Relaxed structures: Pn-3m Cu2O(111) on Fd-3m ZnGa2O4(111)

2 cells of Cu2O(111) on 2 of ZnGa2O4(111), with [10-1] along [1-10]; the film is strained by −1.8% and −1.8% in the plane and +3.2% along its normal. The learned potential PET-MAD placed the film on the substrate, for up to three pairs of terminations. DFT then relaxed up to 6 Å on each side of the interface, with the rest of the substrate held and the rest of the film rigid, and the same atoms of each slab alone.

The interface (72 Cu, 32 Ga, 100 O and 16 Zn atoms), relaxed in r2SCAN+rVV10:
220
Lattice="-2.9424 5.0964 0 -8.8272 -5.0964 0 0 0 56" pbc="T T F"
Ga -5.886 3.393 7.488
Zn -5.973 -3.449 8.188
Zn -2.861 1.744 8.222
O -2.982 -0.127 8.332
O -7.248 2.604 8.35
O -4.54 2.577 8.341
O -7.443 -2.467 8.507
O -8.798 -0.116 8.508
O -10.18 -2.481 8.55
O -0.044 -0.025 8.64
O -5.845 0.022 8.656
Ga -8.789 -3.37 9.499
Ga -7.383 -0.867 9.48
Ga -10.254 -0.83 9.497
Ga -4.491 -0.826 9.684
Ga -5.906 1.618 9.684
Ga -4.317 4.302 9.713
O -2.935 -1.694 10.531
O -8.808 -1.688 10.637
O -7.503 -4.332 10.776
O -5.855 -1.556 10.813
O -7.217 0.804 10.815
O -4.504 0.796 10.791
O -1.366 0.766 10.816
O -2.961 3.531 10.817
Zn -5.932 -3.425 11.442
Zn -2.898 1.725 11.478
Ga -8.792 -5.076 12.019
Ga -5.921 -0.02 12.045
Zn -8.835 -1.703 12.566
Zn -2.934 -1.694 12.624
O -8.827 -3.553 13.295
O -10.433 -0.772 13.295
O -7.222 -0.772 13.295
O -4.548 -0.772 13.295
O -1.337 -0.772 13.295
O -5.885 1.544 13.295
O -5.885 -3.398 13.404
O -2.942 1.699 13.404
Ga -7.356 -4.247 14.441
Ga -5.885 -1.699 14.441
Ga -7.356 0.849 14.441
Ga -4.414 0.849 14.441
Ga -1.471 0.849 14.441
Ga -2.942 3.398 14.441
O -5.885 0 15.478
O 0 0 15.478
O -7.222 -2.626 15.588
O -4.548 -2.626 15.588
O -8.827 0.155 15.588
O -2.942 0.155 15.588
O -4.279 2.471 15.588
O -1.606 2.471 15.588
Zn -8.827 -1.699 16.243
Zn -2.942 -1.699 16.243
Ga -5.885 -3.398 16.844
Ga -2.942 1.699 16.844
Zn -5.885 0 17.444
Zn 0 0 17.444
O -7.222 -4.169 18.1
O -5.885 -1.854 18.1
O -7.49 0.927 18.1
O -4.279 0.927 18.1
O -1.605 0.927 18.1
O -2.942 3.243 18.1
O -8.827 -1.699 18.209
O -2.942 -1.699 18.209
Ga -7.356 -2.548 19.246
Ga -4.414 -2.548 19.246
Ga -8.827 0 19.246
Ga -2.942 0 19.246
Ga -4.414 2.548 19.246
Ga -1.471 2.548 19.246
O -5.885 -3.398 20.283
O -2.942 1.699 20.283
O -8.827 -3.243 20.392
O -10.164 -0.927 20.392
O -7.49 -0.927 20.392
O -4.279 -0.927 20.392
O -1.605 -0.927 20.392
O -5.885 1.854 20.392
Zn -5.89 -0.003 21.001
Zn -11.764 0 21.07
Ga -2.918 -1.684 21.628
Ga -8.853 -1.714 21.654
Zn -5.918 -3.406 22.23
Zn -2.908 1.729 22.248
O -7.507 -2.476 22.901
O -8.822 -0.151 22.879
O -2.946 -0.144 22.871
O -7.224 2.623 22.877
O -4.537 2.646 22.922
O -10.154 -2.449 22.951
O -5.89 0.008 22.975
O -2.938 5.058 23.03
Ga -4.406 -0.838 23.945
Ga -7.377 -0.857 23.958
Ga -5.882 1.726 23.981
Ga -10.313 -0.822 24.106
Ga -1.445 -0.804 24.099
Ga -8.823 -3.417 24.166
O -2.97 -1.653 25.061
O -8.798 -1.64 25.12
O -5.872 -1.553 25.123
O -10.377 0.789 25.122
O -7.188 0.78 25.148
O -4.598 0.768 25.147
O -1.36 0.787 25.125
O -2.96 3.502 25.293
Zn -8.831 1.694 25.648
Zn -2.939 1.612 25.652
Ga -5.901 -0.044 26.292
Cu -2.836 -1.305 26.919
Cu -8.972 -0.907 26.904
Cu -2.967 3.999 27.106
O -2.902 0.598 27.536
O -8.827 0.917 27.593
Cu -1.466 1.667 27.948
Cu -7.309 -3.175 28.106
Cu -4.407 1.462 28.155
O -8.89 -2.285 28.327
Cu -7.29 1.657 28.252
Cu -5.903 -0.591 28.46
O -5.775 2.701 28.473
O -3.015 4.25 28.999
Cu -10.458 -0.062 29.957
Cu -1.369 0.073 29.982
Cu -2.872 2.657 29.982
Cu -8.893 -2.435 30.171
O -5.768 -0.829 30.307
Cu -5.74 2.766 30.278
Cu -5.936 -2.648 30.474
Cu -7.406 -0.032 30.57
Cu -4.22 0.13 30.551
O -9.059 0.676 30.922
O -2.668 1.04 30.92
O -8.819 -2.534 32.034
O -5.86 2.574 32.089
Cu -8.811 -4.229 32.748
Cu -5.869 0.867 32.748
Cu -10.283 -1.68 32.752
Cu -7.339 -1.678 32.752
Cu -4.398 -1.68 32.752
Cu -8.81 0.869 32.753
Cu -2.925 0.869 32.753
Cu -4.397 3.418 32.752
O -5.868 -0.83 33.439
O -2.926 4.267 33.439
O -8.811 0.869 34.592
O -2.926 0.869 34.592
Cu -7.34 -3.378 35.279
Cu -8.811 -0.831 35.274
Cu -5.867 -0.83 35.279
Cu -2.926 -0.831 35.274
Cu -7.339 1.719 35.278
Cu -4.398 1.718 35.279
Cu -1.454 1.719 35.278
Cu -2.925 4.267 35.279
O -8.811 -2.528 35.965
O -5.868 2.568 35.965
O -5.869 -0.83 37.119
O -2.926 4.267 37.119
Cu -8.81 -2.529 37.805
Cu -5.869 -2.53 37.8
Cu -10.281 0.02 37.805
Cu -7.34 0.019 37.805
Cu -4.397 0.02 37.805
Cu -1.455 0.019 37.805
Cu -5.867 2.568 37.805
Cu -2.926 2.566 37.8
O -8.811 0.869 38.492
O -2.926 0.869 38.492
O -8.811 -2.529 39.645
O -5.869 2.568 39.645
Cu -8.811 -4.229 40.327
Cu -10.283 -1.68 40.332
Cu -7.339 -1.678 40.331
Cu -4.398 -1.68 40.332
Cu -8.81 0.869 40.332
Cu -5.869 0.867 40.327
Cu -2.925 0.869 40.332
Cu -4.397 3.418 40.331
O -5.868 -0.83 41.018
O -2.926 4.267 41.018
O -8.811 0.869 42.172
O -2.926 0.869 42.172
Cu -7.34 -3.378 42.858
Cu -8.811 -0.831 42.853
Cu -5.867 -0.83 42.858
Cu -2.926 -0.831 42.853
Cu -7.339 1.719 42.857
Cu -4.398 1.718 42.858
Cu -1.454 1.719 42.857
Cu -2.925 4.267 42.858
O -8.811 -2.528 43.545
O -5.868 2.568 43.545
O -5.884 -0.845 44.672
O -2.941 4.252 44.672
Cu -7.383 0.047 45.235
Cu -1.499 0.047 45.235
Cu -10.271 -0.003 45.302
Cu -4.387 -0.003 45.302
Cu -8.778 -2.704 45.383
Cu -5.859 -2.542 45.353
Cu -5.835 2.393 45.383
Cu -2.916 2.554 45.353
O -8.835 0.863 46.016
O -2.95 0.863 46.016
O -8.705 -2.932 47.22
O -5.763 2.165 47.22
Cu -8.463 -0.023 47.651
Cu -2.578 -0.022 47.651
Cu -8.795 -4.686 47.797
Cu -7.193 -2.056 47.822
Cu -10.18 -1.97 47.775
Cu -4.295 -1.97 47.775
Cu -5.852 0.41 47.797
Cu -4.251 3.04 47.822
O -5.757 -1.235 48.536
O -2.814 3.861 48.536

The strained slab of Pn-3m Cu2O(111) alone (72 Cu and 36 O atoms), relaxed in r2SCAN+rVV10:
108
Lattice="-2.9424 5.0964 0 -8.8272 -5.0964 0 0 0 34.56" pbc="T T F"
O -8.33 0.71 6.569
O -2.788 1.3 6.551
Cu -4.24 2.114 7.241
Cu -6.885 -3.677 7.295
Cu -8.363 -0.957 7.251
Cu -2.914 -0.348 7.287
Cu -7.078 1.782 7.296
Cu -1.237 1.847 7.285
Cu -10.766 -0.915 7.505
Cu -5.398 0.017 7.516
O -8.379 -2.72 7.813
O -5.772 2.979 7.813
O -5.778 -1.033 9.051
O -3.013 4.375 9.057
Cu -5.718 -2.726 9.708
Cu -8.62 -2.634 9.662
Cu -1.509 0.174 9.712
Cu -5.819 2.719 9.662
Cu -7.234 -0.198 9.782
Cu -3.018 2.694 9.784
Cu -4.425 -0.066 9.861
Cu -10.322 -0.035 9.855
O -8.718 0.679 10.4
O -3.004 0.969 10.4
O -8.802 -2.57 11.505
O -5.856 2.522 11.505
Cu -8.8 -4.273 12.209
Cu -10.272 -1.723 12.214
Cu -7.328 -1.722 12.213
Cu -4.387 -1.723 12.214
Cu -8.799 0.825 12.214
Cu -5.858 0.824 12.209
Cu -2.914 0.825 12.214
Cu -4.386 3.374 12.213
O -5.858 -0.873 12.901
O -2.915 4.223 12.901
O -8.8 0.825 14.054
O -2.916 0.825 14.054
Cu -7.329 -3.422 14.74
Cu -8.8 -0.875 14.736
Cu -5.857 -0.873 14.741
Cu -2.915 -0.875 14.736
Cu -7.328 1.676 14.74
Cu -4.387 1.674 14.74
Cu -1.443 1.675 14.74
Cu -2.914 4.223 14.741
O -8.8 -2.572 15.427
O -5.858 2.524 15.427
O -5.858 -0.873 16.581
O -2.916 4.223 16.581
Cu -8.799 -2.572 17.267
Cu -5.858 -2.574 17.262
Cu -10.271 -0.023 17.266
Cu -7.329 -0.024 17.267
Cu -4.386 -0.023 17.266
Cu -1.444 -0.025 17.267
Cu -5.857 2.524 17.267
Cu -2.915 2.523 17.262
O -8.8 0.826 17.953
O -2.915 0.826 17.953
O -8.8 -2.572 19.107
O -5.858 2.524 19.107
Cu -8.8 -4.273 19.789
Cu -10.272 -1.723 19.793
Cu -7.328 -1.722 19.793
Cu -4.387 -1.723 19.793
Cu -8.799 0.825 19.794
Cu -5.858 0.824 19.789
Cu -2.914 0.825 19.794
Cu -4.386 3.374 19.793
O -5.858 -0.873 20.48
O -2.915 4.223 20.48
O -8.8 0.825 21.633
O -2.916 0.825 21.633
Cu -7.329 -3.422 22.32
Cu -8.8 -0.875 22.315
Cu -5.857 -0.873 22.32
Cu -2.915 -0.875 22.315
Cu -7.328 1.676 22.319
Cu -4.387 1.674 22.32
Cu -1.443 1.675 22.319
Cu -2.914 4.223 22.32
O -8.8 -2.572 23.006
O -5.858 2.524 23.006
O -5.873 -0.888 24.134
O -2.93 4.208 24.134
Cu -7.373 0.003 24.697
Cu -1.488 0.003 24.697
Cu -8.767 -2.748 24.845
Cu -5.848 -2.586 24.815
Cu -10.261 -0.047 24.763
Cu -4.376 -0.047 24.763
Cu -5.825 2.349 24.845
Cu -2.905 2.51 24.815
O -8.824 0.819 25.477
O -2.94 0.819 25.477
O -8.694 -2.975 26.682
O -5.752 2.121 26.682
Cu -8.452 -0.066 27.113
Cu -2.567 -0.066 27.113
Cu -10.169 -2.014 27.237
Cu -4.284 -2.014 27.237
Cu -8.784 -4.73 27.259
Cu -7.182 -2.1 27.283
Cu -5.841 0.367 27.259
Cu -4.24 2.997 27.283
O -5.746 -1.279 27.997
O -2.803 3.818 27.997
